Relaxed surfaces of BaCd2O3 (Imm2)

Miller indices refer to the conventional cell with roughly a = 4.6 Å, b = 11.6 Å, c = 3.6 Å. A slab's termination, or an adsorbate's site, needn't be the most stable one. Unless it was free, the lattice is the bulk crystal's, which may come from another functional.

A (100) slab (5 Ba, 10 Cd and 15 O atoms), relaxed in r2SCAN:
30
Lattice="3.6001 0 0 0 11.5683 0 0 0 25.0424" pbc="T T F"
O 1.775 2.254 7.842
O 1.775 9.314 7.842
Cd 3.572 3.664 7.875
Cd 3.572 7.905 7.875
Ba 3.537 0 8.109
O 3.582 5.784 8.208
O 1.721 0 10.067
Cd 1.765 2.211 10.188
O 3.565 3.527 10.237
Ba 1.777 5.784 10.216
O 3.565 8.042 10.237
Cd 1.765 9.357 10.188
Ba 3.582 0 12.521
O 1.772 2.122 12.521
Cd 3.571 3.6 12.521
O 3.595 5.784 12.521
Cd 3.571 7.969 12.521
O 1.772 9.447 12.521
O 3.565 3.527 14.805
Ba 1.777 5.784 14.826
O 3.565 8.042 14.805
Cd 1.765 2.211 14.854
Cd 1.765 9.357 14.854
O 1.721 0 14.976
O 3.582 5.784 16.835
Ba 3.537 0 16.934
O 1.775 2.254 17.201
Cd 3.572 3.664 17.167
Cd 3.572 7.905 17.167
O 1.775 9.314 17.201

A (110) slab (8 Ba, 16 Cd and 24 O atoms), relaxed in r2SCAN with the first 26 atoms held:
48
Lattice="6.4835 0 0 -1.999 6.9171 0 0 0 32.9658" pbc="T T F"
Ba 1.647 0.476 12.191
Ba 0.647 3.935 12.191
O 5.668 1.612 13.01
O 4.668 5.07 13.01
Cd 3.907 2.982 13.534
Cd 2.908 6.441 13.534
O 1.886 2.737 14.337
O 0.886 6.196 14.337
Cd 0.045 1.866 15.14
Cd -0.955 5.324 15.14
O 4.771 3.226 15.664
O 3.771 6.685 15.664
Ba 3.294 0.952 16.483
Ba 2.294 4.411 16.483
O 0.831 2.088 17.302
O -0.168 5.546 17.302
Cd 0.07 -0.001 17.826
Cd -0.929 3.458 17.826
O 3.533 3.213 18.629
O 2.533 6.672 18.629
Cd 1.692 2.342 19.432
Cd 0.692 5.8 19.432
O 0.934 0.244 19.955
O -0.066 3.702 19.955
Ba 4.941 1.428 20.774
Ba 3.941 4.887 20.774
Ba 4.228 6.912 8.31
O 3.843 0.983 8.769
O 2.81 4.649 8.76
Cd 2.351 2.547 9.2
Cd 1.144 5.883 9.325
O 0.4 1.852 9.997
O -0.822 5.726 10.071
Cd 4.853 1.437 10.839
Cd 3.852 4.791 10.846
O 3.111 2.749 11.396
O 2.131 6.204 11.402
O 2.493 2.576 21.569
O 1.465 6.019 21.566
Cd 1.754 0.542 22.108
Cd 0.738 3.889 22.137
O 4.389 6.636 22.897
O 5.158 3.587 22.959
Cd 2.441 6.359 23.644
Cd 3.243 2.8 23.766
O 2.783 0.702 24.2
O 1.737 4.355 24.207
Ba -0.651 5.398 24.651

A (031) slab (10 Ba, 20 Cd and 30 O atoms), relaxed in r2SCAN with the first 18 atoms held:
60
Lattice="8.2436 0 0 2.5906 8.8719 0 0 0 28.9575" pbc="T T F"
Cd 4.501 3.5 12.247
Cd 5.797 7.936 12.247
O 3.88 1.274 12.28
O 5.176 5.71 12.28
O 7.786 0.134 13.163
O 9.081 4.57 13.163
O 4.309 3.556 14.53
O 5.605 7.992 14.53
Cd 3.695 1.328 14.556
Cd 4.99 5.764 14.556
Ba 7.054 2.754 14.702
Ba 8.349 7.19 14.702
O 1.522 1.963 14.912
Cd 2.143 4.188 14.879
O 2.817 6.399 14.912
Cd 3.438 8.624 14.879
O 5.428 0.822 15.794
O 6.723 5.258 15.794
O 6.374 7.747 8.527
Cd 8.212 7.202 9.234
O 2.039 6.68 9.328
Cd 0.042 0.007 9.389
Ba 3.462 1.153 9.383
O 0.873 2.105 9.371
Ba 4.868 6.042 9.408
Cd 1.472 4.352 9.487
O 6.209 0.803 9.637
Cd 6.991 2.8 9.704
O 7.565 4.868 9.658
O 3.349 3.891 10.376
O 4.263 8.334 10.744
Cd 6.029 0.623 11.899
Cd 7.352 5.109 11.923
O 6.675 2.867 12.012
O 7.954 7.316 11.951
Ba 1.174 1.982 12.102
Ba 2.457 6.568 12.054
Cd 1.331 2.016 17.189
O 1.999 4.244 17.198
Cd 2.615 6.462 17.171
O 3.265 8.662 17.189
Ba 4.682 3.456 17.26
Ba 6.026 7.873 17.281
Cd 6.758 0.421 17.492
O 7.408 2.653 17.499
Cd 8.067 4.88 17.492
O 8.699 7.086 17.64
O 4.388 5.986 18.447
O 2.983 1.477 18.535
O 6.681 0.633 19.796
Cd 7.115 2.735 19.77
O 7.918 4.724 19.799
Ba 3.654 8.348 19.922
Cd 4.508 1.096 19.988
Ba 2.445 4.327 19.958
Cd 5.843 5.52 20.002
Cd 8.555 7.143 20.034
O 4.977 3.385 20.101
O 6.443 7.73 20.14
O 2.221 6.596 20.692

A (010) slab (6 Ba, 12 Cd and 18 O atoms), relaxed in r2SCAN with the first 16 atoms held:
36
Lattice="4.6212 0 0 0 7.2001 0 0 0 33.1524" pbc="T T F"
Ba 0 0 13.684
O 2.311 2.106 13.684
Ba 0 3.6 13.684
O 2.311 5.706 13.684
Cd 2.311 1.78 15.849
Cd 2.311 5.38 15.849
O 0 1.775 15.892
O 0 5.375 15.892
Cd 0 3.58 17.304
O 2.311 3.575 17.261
Cd 0 7.18 17.304
O 2.311 7.175 17.261
O 0 0.306 19.468
Ba 2.311 1.8 19.468
O 0 3.906 19.468
Ba 2.311 5.4 19.468
Ba 2.311 1.828 8.032
O 0 1.793 8.593
O 2.311 0.069 10.043
Cd 0 0.091 10.093
Cd 0 3.478 10.113
O 2.311 3.55 10.059
O 0 5.382 11.329
Cd 2.311 5.417 11.411
Cd 2.311 1.792 11.551
O 0 1.766 11.66
O 2.311 7.168 21.493
Cd 0 7.191 21.602
Cd 0 3.619 21.742
O 2.311 3.583 21.823
Cd 2.311 1.678 23.037
O 0 1.751 23.093
O 0 5.47 23.109
Cd 2.311 5.492 23.061
O 2.311 7.194 24.56
Ba 0 0.033 25.12
